Relaxed crystal structures

SnSiF6 (R-3m), relaxed in r2SCAN+rVV10:
{"group": "R-3m", "cell": {"a": 6.969, "c": 6.637}, "sites": [["Sn", "3a", 0, 0, 0], ["Si", "3b", 0, 0, 0.5], ["F", "18h", 0.887, 0.113, 0.3488]]}

Tl2SiF6 (P63mc), relaxed in r2SCAN+rVV10:
{"group": "P6_3mc", "cell": {"a": 5.808, "c": 9.463}, "sites": [["Tl", "2b", "1/3", "2/3", 0.885], ["Tl", "2a", 0, 0, 0.6061], ["Si", "2b", "1/3", "2/3", 0.2678], ["F", "6c", 0.1941, 0.8059, 0.3688], ["F", "6c", 0.4711, 0.5289, 0.1628]]}

PbSiF6 (C2/c), relaxed in r2SCAN+rVV10:
{"group": "C2/c", "cell": {"a": 9.15, "b": 4.717, "c": 9.144, "beta": 102.67}, "sites": [["Pb", "4e", 0, 0.1702, 0.25], ["Si", "4c", 0.25, 0.25, 0], ["F", "8f", 0.0906, 0.3926, 0.8936], ["F", "8f", 0.1494, 0.0342, 0.5304], ["F", "8f", 0.2155, 0.4073, 0.1556]]}

GeSiF6 (C2/c), relaxed in r2SCAN+rVV10:
{"group": "C2/c", "cell": {"a": 8.994, "b": 4.701, "c": 8.998, "beta": 102.68}, "sites": [["Ge", "4e", 0, 0.2727, 0.25], ["Si", "4c", 0.25, 0.25, 0], ["F", "8f", 0.086, 0.3999, 0.8843], ["F", "8f", 0.1513, 0.0379, 0.516], ["F", "8f", 0.2001, 0.3903, 0.1564]]}

PbSiF6 (P42/mcm), relaxed in r2SCAN+rVV10:
{"group": "P4_2/mcm", "cell": {"a": 4.742, "c": 9.078}, "sites": [["Pb", "2d", 0.5, 0.5, 0.25], ["Si", "2a", 0, 0, 0], ["F", "4i", 0.255, 0.255, 0], ["F", "8o", 0.1776, 0.1776, 0.3685]]}

PbSiF6 (P2/c), relaxed in r2SCAN+rVV10:
{"group": "P2/c", "cell": {"a": 4.636, "b": 4.603, "c": 9.143, "beta": 101.18}, "sites": [["Pb", "2f", 0.5, 0.5898, 0.25], ["Si", "2a", 0, 0, 0], ["F", "4g", 0.7137, 0.2112, 1.0227], ["F", "4g", 0.8967, 0.7357, 0.1067], ["F", "4g", 0.2153, 0.1438, 0.156]]}

PbSiF6 (P-1), relaxed in r2SCAN+rVV10:
{"group": "P-1", "cell": {"a": 4.646, "b": 4.6, "c": 9.464, "alpha": 81.13, "beta": 103.17, "gamma": 97.4}, "sites": [["Pb", "2i", 0.4699, 0.599, 0.2615], ["Si", "1a", 0, 0, 0], ["Si", "1b", 0, 0, 0.5], ["F", "2i", 0.7372, 0.2118, 0.0059], ["F", "2i", 0.8744, 0.7286, 0.1208], ["F", "2i", 0.2346, 0.147, 0.1451], ["F", "2i", 0.6935, 0.7754, 0.5302], ["F", "2i", 0.9253, 0.2485, 0.5958], ["F", "2i", 0.2096, 0.8377, 0.6578]]}
